Relaxed crystal structures

Li4NiCuN2 (P6/mmm), relaxed in r2SCAN:
{"group": "P6/mmm", "cell": {"a": 3.729, "c": 7.128}, "sites": [["Ni", "1a", 0, 0, 0], ["Cu", "1b", 0, 0, 0.5], ["N", "2e", 0, 0, 0.2479], ["Li", "4h", "1/3", "2/3", 0.2369]]}

Li2Sr2Ni2N3 (I4/mmm), relaxed in r2SCAN:
{"group": "I4/mmm", "cell": {"a": 3.898, "c": 19.209}, "sites": [["N", "2a", 0, 0, 0], ["Ni", "4e", 0, 0, 0.0933], ["N", "4e", 0, 0, 0.1828], ["Sr", "4e", 0, 0, 0.318], ["Li", "4c", 0, 0.5, 0]]}

Li4LaNi2N3 (R-3m), relaxed in r2SCAN:
{"group": "R-3m", "cell": {"a": 3.812, "c": 29.366}, "sites": [["N", "3a", 0, 0, 0], ["Ni", "6c", 0, 0, 0.0596], ["N", "6c", 0, 0, 0.1206], ["La", "3b", 0, 0, 0.5], ["Li", "6c", 0, 0, 0.3478], ["Li", "6c", 0, 0, 0.2389]]}

Li5La2Ni2N4 (I4/mmm), relaxed in PBE:
{"group": "I4/mmm", "cell": {"a": 3.851, "c": 26.556}, "sites": [["Li", "2a", 0, 0, 0], ["N", "4e", 0, 0, 0.0718], ["Ni", "4e", 0, 0, 0.1399], ["N", "4e", 0, 0, 0.2095], ["La", "4e", 0, 0, 0.2984], ["Li", "8g", 0, 0.5, 0.0764]]}

Li5Sr2Ni2N4 (I4/mmm), relaxed in PBE:
{"group": "I4/mmm", "cell": {"a": 3.916, "c": 26.979}, "sites": [["Li", "2a", 0, 0, 0], ["N", "4e", 0, 0, 0.0706], ["Ni", "4e", 0, 0, 0.1377], ["N", "4e", 0, 0, 0.2022], ["Sr", "4e", 0, 0, 0.2983], ["Li", "8g", 0, 0.5, 0.076]]}

LiLa2Ni2N3 (Immm), relaxed in r2SCAN:
{"group": "Immm", "cell": {"a": 3.829, "b": 3.784, "c": 18.369}, "sites": [["N", "2a", 0, 0, 0], ["Li", "2b", 0.5, 0, 0], ["Ni", "4i", 0, 0, 0.0927], ["N", "4i", 0, 0, 0.1916], ["La", "4i", 0, 0, 0.3214]]}

NaLa2Ni2N3 (I4/mmm), relaxed in r2SCAN:
{"group": "I4/mmm", "cell": {"a": 3.74, "c": 18.675}, "sites": [["N", "2a", 0, 0, 0], ["Na", "2b", 0, 0, 0.5], ["Ni", "4e", 0, 0, 0.0906], ["N", "4e", 0, 0, 0.1896], ["La", "4e", 0, 0, 0.3194]]}

NaLa2Ni2N3 (I4/mmm), relaxed in PBE:
{"group": "I4/mmm", "cell": {"a": 3.755, "c": 18.803}, "sites": [["N", "2a", 0, 0, 0], ["Na", "2b", 0, 0, 0.5], ["Ni", "4e", 0, 0, 0.0909], ["N", "4e", 0, 0, 0.1898], ["La", "4e", 0, 0, 0.3187]]}

Li5La2Ni2N4 (I4/mmm), relaxed in r2SCAN:
{"group": "I4/mmm", "cell": {"a": 3.841, "c": 26.423}, "sites": [["Li", "2a", 0, 0, 0], ["N", "4e", 0, 0, 0.072], ["Ni", "4e", 0, 0, 0.1398], ["N", "4e", 0, 0, 0.2093], ["La", "4e", 0, 0, 0.2986], ["Li", "8g", 0, 0.5, 0.0766]]}
